Relaxed point defects in Zr5Ge4 (P41212)

Each is one defect in a periodic cell, named by the atoms that it adds and removes. Nearby atoms may have rearranged, and its site needn't be the most stable one. Unless it was free, the lattice is the bulk crystal's, which may come from another functional.

One interstitial O atom (Ge32OZr40), relaxed in r2SCAN with the lattice free:
73
Lattice="7.254 -7.254 -0.0311 0.0313 7.2285 -13.268 14.5763 14.4629 -26.5671" pbc="T T T"
Zr 18.206 16.955 -38.195
Zr 14.595 20.566 -38.218
Zr 19.344 14.455 -36.166
Ge 21.549 12.282 -35.672
Ge 17.207 16.616 -35.511
Ge 17.934 13.036 -34.159
Ge 20.422 10.538 -32.39
Ge 16.039 13.425 -32.207
Zr 18.225 11.922 -31.645
Zr 14.586 15.57 -31.593
Ge 12.412 14.159 -30.8
Zr 14.585 11.954 -30.306
Zr 19.452 9.565 -29.953
Zr 17.085 10.816 -28.277
Zr 13.443 14.459 -28.223
Ge 15.593 13.006 -27.621
Ge 18.485 8.645 -27.495
Zr 13.453 10.855 -27.012
Zr 15.799 8.44 -26.602
Zr 10.96 13.349 -26.161
Ge 16.003 11.126 -25.709
Ge 13.159 8.405 -25.483
Zr 7.192 13.315 -25.038
Zr 10.892 9.752 -24.919
Ge 12.38 11.873 -24.278
Ge 16.711 7.492 -24.173
Zr 14.603 9.771 -23.632
Zr 9.663 12.093 -23.277
Zr 12.044 7.216 -22.862
Ge 14.27 5.035 -22.389
Ge 9.893 9.403 -22.242
Zr 15.667 7.217 -21.599
Zr 12.036 10.869 -21.629
Ge 13.531 8.686 -20.991
Ge 10.637 5.804 -20.814
Zr 8.415 10.856 -20.35
Zr 13.313 5.982 -19.954
Zr 10.927 8.359 -19.549
Ge 13.134 3.315 -19.046
Ge 8.76 6.197 -18.914
Zr 10.943 4.703 -18.276
Zr 7.291 8.333 -18.306
Ge 9.476 2.56 -17.663
Ge 16.715 2.589 -17.694
Ge 5.108 6.936 -17.516
Zr 7.289 4.71 -17.044
Zr 12.166 2.33 -16.628
Zr 9.845 7.269 -16.273
Ge 14.819 2.124 -15.763
Ge 11.946 5.046 -15.627
Zr 9.826 3.559 -14.986
Zr 6.134 7.113 -14.836
Ge 8.479 5.826 -14.422
Ge 11.202 1.357 -14.179
Zr 6.048 3.606 -13.741
Zr 8.517 1.215 -13.319
O 5.707 5.659 -13.303
Zr 3.654 6 -12.865
Ge 8.659 3.901 -12.458
Ge 5.82 1 -12.284
Ge 9.471 0.259 -10.892
Ge 5.061 4.58 -10.786
Zr 7.244 2.51 -10.406
Zr 2.378 4.859 -9.952
Zr 8.384 -0.007 -8.312
Zr 4.736 3.632 -8.26
Ge 6.239 1.446 -7.698
Zr 1.147 3.619 -7.057
Zr 6.024 -1.249 -6.683
Zr 3.644 1.107 -6.256
Zr 2.527 -0.033 -2.932
Ge 4.596 -2.216 -2.552
Ge 7.53 -5.06 -2.477
